Relaxed surfaces of Nb7Al9 (P4/mmm)

Miller indices refer to the conventional cell with roughly a = 5.7 Å, c = 8.4 Å. A slab's termination, or an adsorbate's site, needn't be the most stable one. Unless it was free, the lattice is the bulk crystal's, which may come from another functional.

A (101) slab (18 Al and 14 Nb atoms), relaxed in r2SCAN with the first 16 atoms held:
32
Lattice="5.6408 0 0 0 10.0431 0 0 0 21.7903" pbc="T T F"
Al 1.423 2.787 5.985
Al 4.218 2.787 5.985
Al 1.429 7.809 6.003
Al 4.212 7.809 6.003
Nb 0 0.329 6.219
Nb 2.82 5.262 6.216
Nb 0 5.351 6.3
Nb 2.82 0.245 6.353
Al 1.411 1.188 8.475
Al 4.23 1.188 8.475
Nb 0 3.707 8.479
Nb 2.82 3.707 8.479
Al 1.411 6.225 8.483
Al 4.23 6.225 8.483
Nb 0 8.728 8.479
Al 2.82 8.728 8.479
Nb 2.82 2.129 10.822
Al 1.426 4.647 10.835
Al 4.214 4.647 10.835
Nb 0 7.124 10.844
Nb 2.82 7.164 10.806
Al 1.393 9.652 10.807
Al 4.248 9.652 10.807
Nb 0 2.148 10.861
Nb 2.82 0.463 13.015
Nb 0 5.561 12.995
Nb 0 0.518 13.075
Al 1.415 3.027 13.25
Al 4.225 3.027 13.25
Al 2.82 5.51 13.29
Al 1.405 8.039 13.261
Al 4.236 8.039 13.261

A (101) slab (18 Al and 14 Nb atoms), relaxed in r2SCAN with the first 16 atoms held:
32
Lattice="5.6408 0 0 0 10.0431 0 0 0 21.7903" pbc="T T F"
Al 2.82 5.499 6.021
Al 1.402 8.04 6.037
Al 4.239 8.04 6.037
Al 1.409 3.027 6.061
Al 4.232 3.027 6.061
Nb 0 0.519 6.234
Nb 2.82 0.464 6.274
Nb 0 5.577 6.317
Nb 0 2.123 8.477
Nb 2.82 2.123 8.477
Al 1.411 4.64 8.472
Al 4.23 4.64 8.472
Nb 0 7.144 8.477
Nb 2.82 7.144 8.477
Al 1.411 9.648 8.483
Al 4.23 9.648 8.483
Al 1.418 1.188 10.799
Al 4.223 1.188 10.799
Nb 2.82 3.698 10.823
Al 1.428 6.224 10.817
Al 4.213 6.224 10.817
Al 2.82 8.646 10.794
Nb 0 3.701 10.87
Nb 0 8.753 10.887
Nb 2.82 0.23 12.913
Nb 0 5.368 13.011
Nb 0 0.353 13.079
Nb 2.82 5.261 13.087
Al 1.433 2.79 13.319
Al 4.208 2.79 13.319
Al 1.434 7.816 13.306
Al 4.206 7.816 13.306

A (101) slab with Cl added as an adsorbate (36 Al, 1 Cl and 28 Nb atoms), relaxed in r2SCAN with the first 32 atoms held:
65
Lattice="-11.2817 0 0 -5.6408 -10.0431 0 0 0 21.7903" pbc="T T F"
Al -12.704 -7.256 5.985
Al -9.859 -7.256 5.985
Al -7.063 -7.256 5.985
Al -4.218 -7.256 5.985
Al -9.853 -2.234 6.003
Al -7.07 -2.234 6.003
Al -4.212 -2.234 6.003
Al -1.429 -2.234 6.003
Nb -11.282 -9.714 6.219
Nb -5.641 -9.714 6.219
Nb -8.461 -4.781 6.216
Nb -2.82 -4.781 6.216
Nb -11.282 -4.692 6.3
Nb -5.641 -4.692 6.3
Nb -14.102 -9.798 6.353
Nb -8.461 -9.798 6.353
Al -15.511 -8.855 8.475
Al -12.693 -8.855 8.475
Al -9.87 -8.855 8.475
Al -7.052 -8.855 8.475
Nb -14.102 -6.336 8.479
Nb -11.282 -6.336 8.479
Nb -8.461 -6.336 8.479
Nb -5.641 -6.336 8.479
Al -12.693 -3.818 8.483
Al -9.87 -3.818 8.483
Al -7.052 -3.818 8.483
Al -4.23 -3.818 8.483
Nb -11.282 -1.315 8.479
Al -8.461 -1.315 8.479
Nb -5.641 -1.315 8.479
Al -2.82 -1.315 8.479
Nb -14.103 -7.914 10.811
Nb -11.285 -7.903 10.847
Al -12.709 -5.4 10.833
Al -9.85 -5.401 10.834
Al -7.056 -5.375 10.796
Al -4.218 -5.392 10.828
Nb -11.283 -2.928 10.838
Nb -8.459 -2.882 10.808
Nb -5.639 -2.908 10.838
Nb -2.82 -2.879 10.798
Al -9.884 -0.4 10.8
Al -7.042 -0.389 10.802
Al -4.241 -0.393 10.8
Al -1.392 -0.398 10.842
Nb -8.457 -7.923 10.886
Nb -5.641 -7.897 10.911
Nb -14.126 -9.575 13.011
Nb -11.254 -9.538 13.041
Nb -11.279 -4.489 12.992
Nb -5.642 -4.485 12.989
Nb -8.481 -9.628 13.092
Nb -5.613 -9.577 13.137
Al -12.697 -7.028 13.25
Al -9.91 -7.002 13.235
Al -4.191 -7.001 13.248
Al -7.06 -6.887 13.161
Al -1.407 -2.05 13.233
Al -8.473 -4.508 13.313
Al -2.816 -4.544 13.291
Al -9.876 -2.011 13.253
Al -7.046 -1.99 13.263
Al -4.239 -2.023 13.263
Cl -7.081 -8.607 14.996

A (101) slab with Cl added as an adsorbate (36 Al, 1 Cl and 28 Nb atoms), relaxed in r2SCAN with the first 32 atoms held:
65
Lattice="-11.2817 0 0 -5.6408 -10.0431 0 0 0 21.7903" pbc="T T F"
Al -8.461 -4.544 6.021
Al -2.82 -4.544 6.021
Al -9.88 -2.003 6.037
Al -7.042 -2.003 6.037
Al -4.239 -2.003 6.037
Al -1.402 -2.003 6.037
Al -12.69 -7.016 6.061
Al -9.873 -7.016 6.061
Al -7.049 -7.016 6.061
Al -4.232 -7.016 6.061
Nb -11.282 -9.524 6.234
Nb -5.641 -9.524 6.234
Nb -14.102 -9.579 6.274
Nb -8.461 -9.579 6.274
Nb -11.282 -4.467 6.317
Nb -5.641 -4.467 6.317
Nb -14.102 -7.921 8.477
Nb -11.282 -7.921 8.477
Nb -8.461 -7.921 8.477
Nb -5.641 -7.921 8.477
Al -12.693 -5.403 8.472
Al -9.87 -5.403 8.472
Al -7.052 -5.403 8.472
Al -4.23 -5.403 8.472
Nb -11.282 -2.899 8.477
Nb -8.461 -2.899 8.477
Nb -5.641 -2.899 8.477
Nb -2.82 -2.899 8.477
Al -9.87 -0.395 8.483
Al -7.052 -0.395 8.483
Al -4.23 -0.395 8.483
Al -1.411 -0.395 8.483
Al -15.511 -8.856 10.797
Al -12.705 -8.86 10.802
Al -7.063 -8.852 10.842
Al -9.874 -8.829 10.804
Nb -14.105 -6.352 10.813
Nb -8.465 -6.318 10.795
Al -12.704 -3.839 10.799
Al -9.855 -3.814 10.811
Al -7.056 -3.809 10.818
Al -4.205 -3.818 10.815
Al -8.45 -1.392 10.79
Al -2.804 -1.391 10.79
Nb -11.287 -6.338 10.868
Nb -5.642 -6.341 10.856
Nb -5.615 -1.276 10.882
Nb -11.281 -1.294 10.952
Nb -14.131 -9.806 12.907
Nb -8.521 -9.859 12.958
Nb -11.265 -4.672 13.011
Nb -5.639 -4.686 13.012
Nb -11.262 -9.698 13.09
Nb -8.454 -4.782 13.073
Nb -2.817 -4.792 13.071
Nb -5.618 -9.639 13.174
Al -1.459 -2.336 13.239
Al -12.706 -7.26 13.311
Al -9.843 -7.262 13.296
Al -7.078 -7.224 13.252
Al -4.206 -7.239 13.304
Al -4.24 -2.259 13.304
Al -9.807 -2.24 13.278
Al -7.064 -2.228 13.303
Cl -1.391 -0.531 15.026

A (101) slab with Cl added as an adsorbate (36 Al, 1 Cl and 28 Nb atoms), relaxed in r2SCAN with the first 32 atoms held:
65
Lattice="-11.2817 0 0 -5.6408 -10.0431 0 0 0 21.7903" pbc="T T F"
Al -12.704 -7.256 5.985
Al -9.859 -7.256 5.985
Al -7.063 -7.256 5.985
Al -4.218 -7.256 5.985
Al -9.853 -2.234 6.003
Al -7.07 -2.234 6.003
Al -4.212 -2.234 6.003
Al -1.429 -2.234 6.003
Nb -11.282 -9.714 6.219
Nb -5.641 -9.714 6.219
Nb -8.461 -4.781 6.216
Nb -2.82 -4.781 6.216
Nb -11.282 -4.692 6.3
Nb -5.641 -4.692 6.3
Nb -14.102 -9.798 6.353
Nb -8.461 -9.798 6.353
Al -15.511 -8.855 8.475
Al -12.693 -8.855 8.475
Al -9.87 -8.855 8.475
Al -7.052 -8.855 8.475
Nb -14.102 -6.336 8.479
Nb -11.282 -6.336 8.479
Nb -8.461 -6.336 8.479
Nb -5.641 -6.336 8.479
Al -12.693 -3.818 8.483
Al -9.87 -3.818 8.483
Al -7.052 -3.818 8.483
Al -4.23 -3.818 8.483
Nb -11.282 -1.315 8.479
Al -8.461 -1.315 8.479
Nb -5.641 -1.315 8.479
Al -2.82 -1.315 8.479
Nb -14.099 -7.921 10.805
Nb -11.282 -7.906 10.844
Nb -8.464 -7.921 10.805
Al -12.728 -5.422 10.842
Al -9.836 -5.422 10.842
Al -7.049 -5.402 10.824
Al -4.233 -5.402 10.824
Nb -11.282 -3.015 10.782
Nb -8.47 -2.885 10.785
Nb -2.812 -2.885 10.785
Al -7.063 -0.382 10.821
Al -4.218 -0.382 10.821
Nb -5.641 -7.945 10.902
Nb -5.641 -2.886 10.868
Al -9.913 -0.428 10.854
Al -1.369 -0.428 10.854
Nb -14.227 -9.508 13.03
Nb -11.282 -9.515 13.025
Nb -8.337 -9.508 13.03
Nb -11.282 -4.502 12.986
Nb -5.641 -4.458 12.998
Al -7.058 -6.948 13.209
Al -4.224 -6.948 13.209
Al -9.909 -2.039 13.187
Al -1.373 -2.039 13.187
Al -12.712 -7.032 13.255
Al -9.852 -7.032 13.255
Al -8.461 -4.497 13.297
Al -2.821 -4.497 13.297
Al -7.069 -1.957 13.257
Al -4.213 -1.957 13.257
Nb -5.641 -9.523 13.598
Cl -5.641 -9.511 15.908

A (101) slab with OH added as an adsorbate (36 Al, 1 H, 28 Nb and 1 O atoms), relaxed in r2SCAN with the first 32 atoms held:
66
Lattice="-11.2817 0 0 -5.6408 -10.0431 0 0 0 21.7903" pbc="T T F"
Al -8.461 -4.544 6.021
Al -2.82 -4.544 6.021
Al -9.88 -2.003 6.037
Al -7.042 -2.003 6.037
Al -4.239 -2.003 6.037
Al -1.402 -2.003 6.037
Al -12.69 -7.016 6.061
Al -9.873 -7.016 6.061
Al -7.049 -7.016 6.061
Al -4.232 -7.016 6.061
Nb -11.282 -9.524 6.234
Nb -5.641 -9.524 6.234
Nb -14.102 -9.579 6.274
Nb -8.461 -9.579 6.274
Nb -11.282 -4.467 6.317
Nb -5.641 -4.467 6.317
Nb -14.102 -7.921 8.477
Nb -11.282 -7.921 8.477
Nb -8.461 -7.921 8.477
Nb -5.641 -7.921 8.477
Al -12.693 -5.403 8.472
Al -9.87 -5.403 8.472
Al -7.052 -5.403 8.472
Al -4.23 -5.403 8.472
Nb -11.282 -2.899 8.477
Nb -8.461 -2.899 8.477
Nb -5.641 -2.899 8.477
Nb -2.82 -2.899 8.477
Al -9.87 -0.395 8.483
Al -7.052 -0.395 8.483
Al -4.23 -0.395 8.483
Al -1.411 -0.395 8.483
Al -15.511 -8.856 10.796
Al -12.708 -8.871 10.79
Al -9.858 -8.859 10.792
Al -7.056 -8.855 10.794
Nb -8.453 -6.35 10.814
Al -12.71 -3.822 10.842
Al -9.856 -3.822 10.815
Al -7.073 -3.82 10.819
Al -4.219 -3.816 10.812
Al -8.463 -1.401 10.799
Al -2.821 -1.396 10.781
Nb -14.099 -6.353 10.876
Nb -11.277 -6.35 10.932
Nb -5.639 -6.333 10.86
Nb -11.28 -1.285 10.878
Nb -5.645 -1.284 10.871
Nb -14.13 -9.802 12.913
Nb -8.449 -9.814 12.895
Nb -5.64 -4.685 13.018
Nb -11.276 -9.687 13.069
Nb -5.654 -9.707 13.09
Nb -8.499 -4.776 13.07
Nb -2.861 -4.749 13.115
Nb -11.287 -4.637 13.08
Al -12.722 -7.34 13.281
Al -9.804 -7.285 13.292
Al -7.072 -7.253 13.308
Al -4.268 -7.264 13.304
Al -9.851 -2.224 13.308
Al -7.08 -2.23 13.302
Al -4.216 -2.227 13.277
Al -1.446 -2.209 13.273
O -12.634 -5.784 14.427
H -12.603 -5.834 15.388

A (101) slab with OH added as an adsorbate (36 Al, 1 H, 28 Nb and 1 O atoms), relaxed in r2SCAN with the first 32 atoms held:
66
Lattice="-11.2817 0 0 -5.6408 -10.0431 0 0 0 21.7903" pbc="T T F"
Al -12.704 -7.256 5.985
Al -9.859 -7.256 5.985
Al -7.063 -7.256 5.985
Al -4.218 -7.256 5.985
Al -9.853 -2.234 6.003
Al -7.07 -2.234 6.003
Al -4.212 -2.234 6.003
Al -1.429 -2.234 6.003
Nb -11.282 -9.714 6.219
Nb -5.641 -9.714 6.219
Nb -8.461 -4.781 6.216
Nb -2.82 -4.781 6.216
Nb -11.282 -4.692 6.3
Nb -5.641 -4.692 6.3
Nb -14.102 -9.798 6.353
Nb -8.461 -9.798 6.353
Al -15.511 -8.855 8.475
Al -12.693 -8.855 8.475
Al -9.87 -8.855 8.475
Al -7.052 -8.855 8.475
Nb -14.102 -6.336 8.479
Nb -11.282 -6.336 8.479
Nb -8.461 -6.336 8.479
Nb -5.641 -6.336 8.479
Al -12.693 -3.818 8.483
Al -9.87 -3.818 8.483
Al -7.052 -3.818 8.483
Al -4.23 -3.818 8.483
Nb -11.282 -1.315 8.479
Al -8.461 -1.315 8.479
Nb -5.641 -1.315 8.479
Al -2.82 -1.315 8.479
Nb -14.102 -7.912 10.81
Nb -11.29 -7.901 10.842
Al -12.708 -5.394 10.831
Al -9.856 -5.399 10.831
Al -7.06 -5.386 10.806
Al -4.216 -5.391 10.83
Nb -11.283 -2.916 10.843
Nb -8.459 -2.884 10.811
Nb -5.641 -2.919 10.835
Nb -2.821 -2.875 10.802
Al -9.879 -0.397 10.796
Al -7.039 -0.391 10.81
Al -4.247 -0.395 10.803
Al -1.396 -0.396 10.83
Nb -8.461 -7.93 10.887
Nb -5.637 -7.896 10.909
Nb -14.129 -9.565 13.013
Nb -11.281 -4.48 12.993
Nb -5.646 -4.497 12.994
Nb -8.47 -9.631 13.081
Nb -5.635 -9.571 13.105
Nb -11.248 -9.524 13.05
Al -12.7 -7.022 13.249
Al -9.922 -6.996 13.225
Al -4.184 -6.998 13.247
Al -7.058 -6.936 13.199
Al -1.404 -2.044 13.245
Al -8.475 -4.519 13.306
Al -2.818 -4.537 13.289
Al -9.874 -2.002 13.259
Al -7.048 -1.985 13.258
Al -4.245 -2.02 13.254
O -7.08 -8.461 14.404
H -7.056 -8.411 15.365

A (101) slab with OH added as an adsorbate (36 Al, 1 H, 28 Nb and 1 O atoms), relaxed in r2SCAN with the first 32 atoms held:
66
Lattice="-11.2817 0 0 -5.6408 -10.0431 0 0 0 21.7903" pbc="T T F"
Al -8.461 -4.544 6.021
Al -2.82 -4.544 6.021
Al -9.88 -2.003 6.037
Al -7.042 -2.003 6.037
Al -4.239 -2.003 6.037
Al -1.402 -2.003 6.037
Al -12.69 -7.016 6.061
Al -9.873 -7.016 6.061
Al -7.049 -7.016 6.061
Al -4.232 -7.016 6.061
Nb -11.282 -9.524 6.234
Nb -5.641 -9.524 6.234
Nb -14.102 -9.579 6.274
Nb -8.461 -9.579 6.274
Nb -11.282 -4.467 6.317
Nb -5.641 -4.467 6.317
Nb -14.102 -7.921 8.477
Nb -11.282 -7.921 8.477
Nb -8.461 -7.921 8.477
Nb -5.641 -7.921 8.477
Al -12.693 -5.403 8.472
Al -9.87 -5.403 8.472
Al -7.052 -5.403 8.472
Al -4.23 -5.403 8.472
Nb -11.282 -2.899 8.477
Nb -8.461 -2.899 8.477
Nb -5.641 -2.899 8.477
Nb -2.82 -2.899 8.477
Al -9.87 -0.395 8.483
Al -7.052 -0.395 8.483
Al -4.23 -0.395 8.483
Al -1.411 -0.395 8.483
Al -15.506 -8.854 10.8
Al -12.711 -8.866 10.79
Al -9.852 -8.878 10.807
Al -7.052 -8.856 10.799
Nb -14.1 -6.344 10.82
Al -12.702 -3.823 10.809
Al -9.859 -3.829 10.818
Al -7.072 -3.824 10.805
Al -4.209 -3.816 10.8
Al -8.473 -1.402 10.802
Al -2.824 -1.393 10.793
Nb -11.278 -6.368 10.904
Nb -8.461 -6.371 10.853
Nb -5.639 -6.336 10.864
Nb -11.29 -1.281 10.89
Nb -5.645 -1.291 10.869
Nb -14.095 -9.799 12.913
Nb -8.404 -9.819 12.933
Nb -11.304 -4.65 13.027
Nb -5.624 -4.648 13.004
Nb -11.32 -9.712 13.079
Nb -5.648 -9.682 13.108
Nb -2.83 -4.757 13.076
Nb -8.431 -4.743 13.088
Al -12.759 -7.229 13.31
Al -7 -7.205 13.3
Al -4.21 -7.238 13.314
Al -9.859 -7.04 13.344
Al -9.847 -2.209 13.325
Al -7.063 -2.202 13.307
Al -4.204 -2.216 13.281
Al -1.434 -2.213 13.308
O -9.777 -8.65 14.315
H -9.704 -8.673 15.275

A (101) slab with OH added as an adsorbate (36 Al, 1 H, 28 Nb and 1 O atoms), relaxed in r2SCAN with the first 32 atoms held:
66
Lattice="-11.2817 0 0 -5.6408 -10.0431 0 0 0 21.7903" pbc="T T F"
Al -12.704 -7.256 5.985
Al -9.859 -7.256 5.985
Al -7.063 -7.256 5.985
Al -4.218 -7.256 5.985
Al -9.853 -2.234 6.003
Al -7.07 -2.234 6.003
Al -4.212 -2.234 6.003
Al -1.429 -2.234 6.003
Nb -11.282 -9.714 6.219
Nb -5.641 -9.714 6.219
Nb -8.461 -4.781 6.216
Nb -2.82 -4.781 6.216
Nb -11.282 -4.692 6.3
Nb -5.641 -4.692 6.3
Nb -14.102 -9.798 6.353
Nb -8.461 -9.798 6.353
Al -15.511 -8.855 8.475
Al -12.693 -8.855 8.475
Al -9.87 -8.855 8.475
Al -7.052 -8.855 8.475
Nb -14.102 -6.336 8.479
Nb -11.282 -6.336 8.479
Nb -8.461 -6.336 8.479
Nb -5.641 -6.336 8.479
Al -12.693 -3.818 8.483
Al -9.87 -3.818 8.483
Al -7.052 -3.818 8.483
Al -4.23 -3.818 8.483
Nb -11.282 -1.315 8.479
Al -8.461 -1.315 8.479
Nb -5.641 -1.315 8.479
Al -2.82 -1.315 8.479
Nb -14.098 -7.923 10.804
Nb -11.282 -7.903 10.846
Nb -8.466 -7.923 10.804
Al -12.726 -5.418 10.84
Al -9.837 -5.418 10.84
Al -7.05 -5.405 10.827
Al -4.232 -5.405 10.827
Nb -11.282 -3.004 10.787
Nb -8.469 -2.882 10.791
Nb -2.813 -2.882 10.791
Al -7.058 -0.383 10.811
Al -4.224 -0.383 10.811
Nb -5.641 -7.946 10.894
Nb -5.641 -2.887 10.869
Al -9.909 -0.424 10.852
Al -1.372 -0.424 10.852
Nb -14.201 -9.522 13.024
Nb -11.281 -9.524 13.024
Nb -8.362 -9.522 13.024
Nb -11.282 -4.503 12.984
Nb -5.641 -4.461 12.997
Al -7.06 -6.969 13.204
Al -4.222 -6.969 13.203
Al -9.912 -2.031 13.195
Al -1.369 -2.031 13.196
Al -12.71 -7.034 13.255
Al -9.853 -7.034 13.255
Al -8.461 -4.501 13.301
Al -2.821 -4.5 13.302
Al -7.067 -1.967 13.263
Al -4.215 -1.967 13.263
Nb -5.641 -9.525 13.68
O -5.641 -9.477 15.558
H -5.648 -9.03 16.403
